Relaxed structures: Pmn21 WTe2(001) on C2/m Nb6C5(110)

4 cells of WTe2(001) on 3 of Nb6C5(110), with [100] along [1-12]; the film is strained by +0.9% and −0.1% in the plane and −0.4% along its normal. The learned potential PET-MAD placed the film on the substrate, for up to three pairs of terminations. DFT then relaxed up to 6 Å on each side of the interface, with the rest of the substrate held and the rest of the film rigid, and the same atoms of each slab alone.

The interface (45 C, 54 Nb, 32 Te and 16 W atoms), relaxed in r2SCAN+rVV10:
147
Lattice="4.5467 5.3934 0 -11.861 5.3934 0 0 0 40.32" pbc="T T F"
Nb -8.251 3.994 7.195
Nb -2.782 3.994 7.195
Nb 2.687 3.994 7.195
C -3.635 2.163 7.471
C -10.027 7.556 7.471
C -4.558 7.556 7.471
Nb -10.956 5.586 7.971
Nb -5.487 5.586 7.971
Nb -0.018 5.586 7.971
C -6.483 3.561 8.084
C -1.014 3.561 8.084
C -7.406 8.954 8.084
Nb -1.901 1.617 8.679
Nb -8.293 7.011 8.679
Nb -2.824 7.011 8.679
C -9.185 4.917 8.888
C -3.715 4.917 8.888
C 1.754 4.917 8.888
Nb -4.676 2.921 9.199
Nb 0.793 2.921 9.199
Nb -5.598 8.314 9.199
C -0.022 0.915 9.663
C -6.413 6.308 9.663
C -0.944 6.308 9.663
Nb -7.467 4.355 10.06
Nb -1.997 4.355 10.06
Nb 3.472 4.355 10.06
C -2.789 2.312 10.438
C -9.18 7.705 10.438
C -3.711 7.705 10.438
Nb -10.062 5.794 10.834
Nb -4.593 5.794 10.834
Nb 0.876 5.794 10.834
Nb -0.925 1.613 11.578
Nb -7.316 7.007 11.578
Nb -1.847 7.007 11.578
C -8.243 5.104 11.967
C -2.774 5.104 11.967
C 2.696 5.104 11.967
Nb -3.572 3.049 12.395
Nb 1.898 3.049 12.395
Nb -4.494 8.443 12.395
C 0.89 1.096 12.72
C -5.502 6.489 12.72
C -0.033 6.489 12.72
Nb -6.409 4.525 13.174
Nb -0.939 4.525 13.174
Nb -7.331 9.918 13.174
C -1.845 2.466 13.467
C -8.237 7.86 13.467
C -2.768 7.86 13.467
Nb -9.142 5.801 13.759
Nb -3.673 5.801 13.759
Nb 1.796 5.801 13.759
C -4.58 3.837 14.213
C 0.89 3.837 14.213
C -5.502 9.23 14.213
Nb -0.119 1.883 14.538
Nb -6.51 7.277 14.538
Nb -1.041 7.277 14.538
C -7.31 5.233 14.963
C -1.835 5.226 14.96
C 3.627 5.229 14.969
Nb -2.748 3.326 15.362
Nb 2.718 3.335 15.365
Nb -3.667 8.728 15.358
Nb -5.479 4.535 16.107
Nb -0.01 4.523 16.123
Nb -6.396 9.923 16.108
C -0.911 2.619 16.492
C -7.303 8.02 16.484
C -1.827 8.021 16.485
Nb 2.858 5.949 16.912
Nb -8.063 5.95 16.909
Nb -2.607 5.95 16.877
C -4.576 9.409 17.241
C -3.665 4.016 17.26
C 1.798 4.024 17.285
Nb 0.971 2.018 17.733
Nb -5.424 7.411 17.726
Nb 0.047 7.404 17.734
C -11.832 5.396 18.064
C -6.359 5.399 18.085
C -0.896 5.382 18.062
Nb -7.27 3.318 18.259
Nb -1.818 3.295 18.282
Nb -8.199 8.71 18.262
C -9.048 6.786 18.783
C -3.604 6.772 18.76
C -2.691 1.36 18.856
Nb -4.573 4.749 18.984
Nb 0.851 4.736 19.014
Nb -10.065 4.76 18.967
C -0.059 2.731 19.441
C -5.523 2.787 19.389
C -6.381 8.159 19.417
Nb -1.877 6.322 19.748
Nb -0.913 0.939 19.812
Nb -7.301 6.367 19.822
Te -3.226 4.528 21.699
Te -10.194 5.774 21.739
Te -7.912 8.563 21.977
Te -0.678 7.05 22.138
Te 0.431 3.852 22.491
Te -6.688 5.167 22.489
Te -4.34 7.909 22.463
Te -1.807 1.119 22.572
W -8.638 6.666 23.847
W -6.163 9.581 23.831
W -3.589 2.887 23.852
W -1.623 5.257 23.882
W 0.516 1.505 24.012
W -4.338 5.555 24.007
W 2.686 4.104 24.111
W -2.043 8.163 24.098
Te -6.282 7.165 25.333
Te 0.744 5.843 25.354
Te -1.4 3.051 25.5
Te -8.488 4.399 25.461
Te -4.971 3.797 25.997
Te -2.763 6.442 26.037
Te -7.501 10.507 25.989
Te -9.778 7.761 26.056
Te -2.432 1.601 29.072
Te -0.159 4.297 29.072
Te -7.226 5.646 29.072
Te -4.953 8.342 29.072
Te -3.673 4.954 29.7
Te -10.74 6.302 29.7
Te -1.4 7.65 29.7
Te -8.467 8.999 29.7
W -1.766 3.344 31.041
W -8.833 4.692 31.041
W 0.507 6.04 31.041
W -6.56 7.389 31.041
W -1.2 0.564 31.256
W 1.074 3.261 31.256
W -5.993 4.609 31.256
W -3.72 7.306 31.256
Te -4.09 3.002 32.618
Te -1.817 5.699 32.618
Te -8.884 7.048 32.618
Te -6.611 9.744 32.618
Te -0.535 2.314 33.224
Te -7.602 3.662 33.224
Te 1.739 5.011 33.224
Te -5.328 6.359 33.224

The strained slab of Pmn21 WTe2(001) alone (32 Te and 16 W atoms), relaxed in r2SCAN+rVV10:
48
Lattice="4.5467 5.3934 0 -11.861 5.3934 0 0 0 25.6" pbc="T T F"
Te -2.987 4.312 7.123
Te -10.054 5.663 7.122
Te -0.713 7.009 7.123
Te -7.78 8.359 7.123
Te -1.757 0.97 7.728
Te 0.515 3.666 7.728
Te -6.553 5.013 7.73
Te -4.279 7.711 7.728
W -3.659 2.574 9.085
W -1.385 5.269 9.085
W -8.452 6.619 9.085
W -6.178 9.319 9.084
W 0.566 1.314 9.299
W 2.839 4.009 9.299
W -4.228 5.357 9.299
W -1.956 8.05 9.3
Te -1.336 2.917 10.642
Te -8.403 4.266 10.641
Te 0.936 5.613 10.642
Te -6.129 6.964 10.64
Te -4.895 3.612 11.265
Te -2.621 6.309 11.266
Te -9.688 7.659 11.266
Te -7.415 10.356 11.265
Te -2.255 1.385 14.288
Te 0.019 4.081 14.288
Te -7.049 5.429 14.288
Te -4.775 8.126 14.288
Te -3.496 4.738 14.916
Te -10.563 6.086 14.916
Te -1.222 7.434 14.916
Te -8.29 8.783 14.916
W -1.589 3.128 16.258
W -8.656 4.476 16.258
W 0.685 5.824 16.258
W -6.383 7.173 16.258
W 1.251 3.045 16.472
W -5.816 4.393 16.472
W 3.525 5.741 16.472
W -3.543 7.09 16.472
Te -3.913 2.787 17.834
Te -1.639 5.483 17.834
Te -8.707 6.832 17.834
Te -6.433 9.528 17.834
Te -0.357 2.098 18.44
Te -7.424 3.446 18.44
Te 1.916 4.795 18.44
Te -5.151 6.143 18.44

The interface (45 C, 54 Nb, 32 Te and 16 W atoms), relaxed in r2SCAN+rVV10:
147
Lattice="4.5467 5.3934 0 -11.861 5.3934 0 0 0 40.32" pbc="T T F"
C -4.583 4.554 7.024
C 0.886 4.554 7.024
C -5.506 9.948 7.024
Nb -5.426 2.857 7.412
Nb 0.044 2.857 7.412
Nb -6.348 8.251 7.412
Nb -8.356 4.113 8.124
Nb -2.887 4.113 8.124
Nb 2.582 4.113 8.124
C -3.713 2.194 8.368
C 1.756 2.194 8.368
C -4.636 7.587 8.368
Nb -10.906 5.545 8.821
Nb -5.436 5.545 8.821
Nb 0.033 5.545 8.821
C -6.423 3.552 9.097
C -0.953 3.552 9.097
C -7.345 8.945 9.097
Nb -1.901 1.61 9.608
Nb -8.292 7.004 9.608
Nb -2.823 7.004 9.608
C -9.173 4.938 9.882
C -3.703 4.938 9.882
C 1.766 4.938 9.882
Nb -4.629 2.893 10.286
Nb 0.84 2.893 10.286
Nb -5.551 8.287 10.286
C -0.039 0.92 10.657
C -6.431 6.313 10.657
C -0.962 6.313 10.657
Nb -7.397 4.355 10.982
Nb -1.928 4.355 10.982
Nb 3.541 4.355 10.982
C -2.766 2.305 11.412
C -9.158 7.698 11.412
C -3.688 7.698 11.412
Nb -10.067 5.787 11.796
Nb -4.598 5.788 11.796
Nb 0.872 5.787 11.796
Nb -0.939 1.595 12.55
Nb -7.331 6.988 12.55
Nb -1.862 6.988 12.55
C -8.237 5.09 12.93
C -2.768 5.09 12.93
C 2.702 5.09 12.93
Nb -3.572 3.049 13.367
Nb 1.898 3.049 13.367
Nb -4.494 8.443 13.367
C 0.89 1.096 13.691
C -5.502 6.489 13.691
C -0.033 6.489 13.691
Nb -6.409 4.525 14.145
Nb -0.939 4.525 14.145
Nb -7.331 9.918 14.145
C -1.845 2.466 14.438
C -8.237 7.86 14.438
C -2.768 7.86 14.438
Nb -9.147 5.795 14.721
Nb -3.677 5.794 14.719
Nb 1.793 5.793 14.721
C -4.586 3.845 15.174
C 0.891 3.836 15.17
C -5.508 9.236 15.182
Nb -0.117 1.868 15.509
Nb -6.51 7.273 15.51
Nb -1.036 7.27 15.502
C -7.325 5.229 15.948
C -1.856 5.225 15.934
C 3.612 5.219 15.945
Nb -2.771 3.339 16.322
Nb 2.704 3.323 16.335
Nb -3.685 8.73 16.326
Nb -0.019 4.495 17.045
Nb -5.483 4.514 17.08
Nb -6.41 9.898 17.083
C -1.865 8.023 17.443
C -0.959 2.623 17.46
C -7.351 8.03 17.492
Nb -8.087 5.983 17.922
Nb -2.63 5.991 17.895
Nb 2.847 5.969 17.91
C -3.663 4.025 18.271
C 1.805 4.001 18.257
C -4.582 9.412 18.266
Nb 0.851 2.003 18.572
Nb -5.541 7.443 18.605
Nb -0.058 7.431 18.556
C -6.355 5.424 18.977
C -0.921 5.423 18.952
C 4.529 5.393 19.049
Nb -1.915 3.278 19.227
Nb -2.847 8.693 19.225
Nb -8.345 8.663 19.265
C -2.86 1.424 19.588
C -9.262 6.768 19.636
C -3.703 6.793 19.602
Nb 0.808 4.958 19.886
Nb -10.109 4.958 19.959
Nb -4.611 4.99 19.955
Te -0.537 3.145 21.87
Te -7.518 4.371 21.941
Te -5.251 7.162 22.15
Te 1.992 5.656 22.3
Te -4.009 3.792 22.649
Te -10.983 5.12 22.734
Te -1.668 6.518 22.657
Te -8.744 7.856 22.66
W -0.918 1.492 24.011
W 1.062 3.858 24.048
W -5.959 5.29 24.029
W -3.503 8.168 24.018
W -1.671 4.154 24.184
W -8.667 5.506 24.194
W 0.643 6.802 24.255
W -6.504 8.104 24.288
Te 3.421 4.452 25.522
Te -3.6 5.758 25.525
Te -5.808 3.003 25.627
Te 1.281 1.659 25.667
Te -2.286 2.404 26.173
Te -0.068 5.055 26.192
Te -7.103 6.374 26.242
Te -4.828 9.12 26.169
Te 0.171 0.265 29.238
Te 2.444 2.962 29.238
Te -4.623 4.31 29.238
Te -2.35 7.007 29.238
Te -1.07 3.619 29.866
Te -8.137 4.967 29.866
Te 1.203 6.315 29.866
Te -5.864 7.664 29.866
W 0.837 2.009 31.207
W -6.23 3.357 31.207
W 3.11 4.705 31.207
W -3.957 6.054 31.207
W -3.39 3.274 31.422
W -1.117 5.971 31.422
W -8.184 7.319 31.422
W -5.911 10.016 31.422
Te -1.487 1.667 32.784
Te 0.786 4.364 32.784
Te -6.281 5.712 32.784
Te -4.008 8.409 32.784
Te -4.999 2.327 33.39
Te -2.725 5.024 33.39
Te -9.793 6.372 33.39
Te -7.519 9.069 33.39

The interface (45 C, 54 Nb, 32 Te and 16 W atoms), relaxed in r2SCAN+rVV10:
147
Lattice="4.5467 5.3934 0 -11.861 5.3934 0 0 0 40.32" pbc="T T F"
Nb -0.944 2.444 7.178
Nb -7.335 7.838 7.178
Nb -1.866 7.838 7.178
C -8.151 5.992 7.422
C -2.682 5.992 7.422
C 2.787 5.992 7.422
Nb -3.635 4.096 7.876
Nb 1.835 4.097 7.876
Nb -4.557 9.49 7.876
C 0.839 2.001 8.033
C -5.553 7.394 8.033
C -0.084 7.394 8.033
Nb -6.411 5.385 8.531
Nb -0.942 5.385 8.531
Nb 4.527 5.385 8.531
C -7.36 3.376 8.82
C -1.891 3.376 8.82
C -8.283 8.769 8.82
Nb -2.932 1.424 9.155
Nb -9.323 6.817 9.155
Nb -3.854 6.817 9.155
C -10.041 4.776 9.598
C -4.572 4.776 9.598
C 0.897 4.776 9.598
Nb -5.53 2.883 10
Nb -0.061 2.883 10
Nb -6.453 8.277 10
Nb -8.237 4.079 10.755
Nb -2.768 4.079 10.755
Nb 2.701 4.079 10.755
C -3.691 2.17 11.107
C 1.778 2.17 11.107
C -4.613 7.563 11.107
Nb -10.895 5.523 11.54
Nb -5.426 5.523 11.54
Nb 0.043 5.523 11.54
C -6.424 3.557 11.883
C -0.955 3.557 11.883
C -7.347 8.951 11.883
Nb -1.862 1.598 12.332
Nb -8.254 6.991 12.332
Nb -2.784 6.991 12.332
C -9.159 4.933 12.625
C -3.69 4.933 12.625
C 1.779 4.933 12.625
Nb -4.596 2.874 12.918
Nb 0.874 2.874 12.918
Nb -5.518 8.267 12.918
C -0.033 0.91 13.371
C -6.425 6.303 13.371
C -0.955 6.303 13.371
Nb -7.433 4.349 13.696
Nb -1.964 4.349 13.696
Nb 3.506 4.349 13.696
C -2.768 2.309 14.133
C -9.159 7.702 14.133
C -3.69 7.702 14.133
Nb -10.065 5.804 14.513
Nb -4.596 5.804 14.513
Nb 0.873 5.804 14.513
Nb -0.942 1.602 15.254
Nb -7.324 7.001 15.27
Nb -1.861 6.999 15.273
C -8.239 5.094 15.645
C -2.781 5.095 15.649
C 2.683 5.088 15.641
Nb -3.607 3.04 16.087
Nb 1.869 3.033 16.079
Nb -4.526 8.435 16.086
C -10.958 6.455 16.38
C -5.492 6.47 16.416
C -0.037 6.475 16.409
Nb -6.381 4.505 16.805
Nb -0.92 4.496 16.804
Nb -7.314 9.88 16.77
C -1.857 2.457 17.151
C -8.255 7.854 17.207
C -2.778 7.857 17.202
Nb -9.118 5.783 17.444
Nb 1.815 5.773 17.445
Nb -3.645 5.78 17.462
C 0.885 3.833 17.944
C -4.575 3.84 17.969
C -5.507 9.252 17.956
Nb -0.114 1.853 18.185
Nb -6.489 7.284 18.242
Nb -1.036 7.245 18.259
C 3.609 5.213 18.621
C -7.249 5.214 18.702
C -1.778 5.193 18.693
Nb -2.656 3.309 18.972
Nb 2.776 3.312 18.993
Nb -3.603 8.712 18.983
Nb -5.565 4.487 19.746
Nb -6.543 10.032 19.656
Nb -0.071 4.435 19.761
C -0.895 2.652 19.942
C -1.899 8.173 19.993
C -7.355 8.222 20.098
Te -9.274 4.985 21.819
Te -2.476 3.865 21.881
Te 0.129 6.391 22.004
Te -6.903 7.59 22.18
Te 1.346 3.072 22.441
Te 3.628 5.727 22.403
Te -3.488 7.12 22.602
Te -5.787 4.381 22.686
W -2.734 2.081 23.846
W -0.692 4.534 23.834
W -7.815 5.801 23.958
W -10.531 6.08 24.029
W -5.272 8.812 23.953
W -1.161 7.356 24.135
W -8.201 8.829 24.096
W -3.473 4.788 24.164
Te 1.683 5.055 25.327
Te -0.521 2.294 25.452
Te -5.433 6.399 25.477
Te -7.588 3.588 25.592
Te -8.96 7.082 26.033
Te -4.057 2.949 26.059
Te -1.788 5.619 26.097
Te -6.648 9.803 26.073
Te -1.986 1.202 29.115
Te 0.287 3.899 29.115
Te -6.78 5.247 29.115
Te -4.507 7.944 29.115
Te -3.227 4.555 29.743
Te -10.294 5.904 29.743
Te -0.954 7.252 29.743
Te -8.021 8.6 29.743
W -1.32 2.945 31.085
W -8.387 4.293 31.085
W 0.953 5.642 31.085
W -6.114 6.99 31.085
W 1.52 2.862 31.299
W -5.547 4.21 31.299
W 3.793 5.559 31.299
W -3.274 6.907 31.299
Te -3.644 2.604 32.661
Te -1.371 5.301 32.661
Te -8.438 6.649 32.661
Te -6.165 9.346 32.661
Te -0.089 1.915 33.267
Te -7.156 3.264 33.267
Te 2.185 4.612 33.267
Te -4.882 5.96 33.267
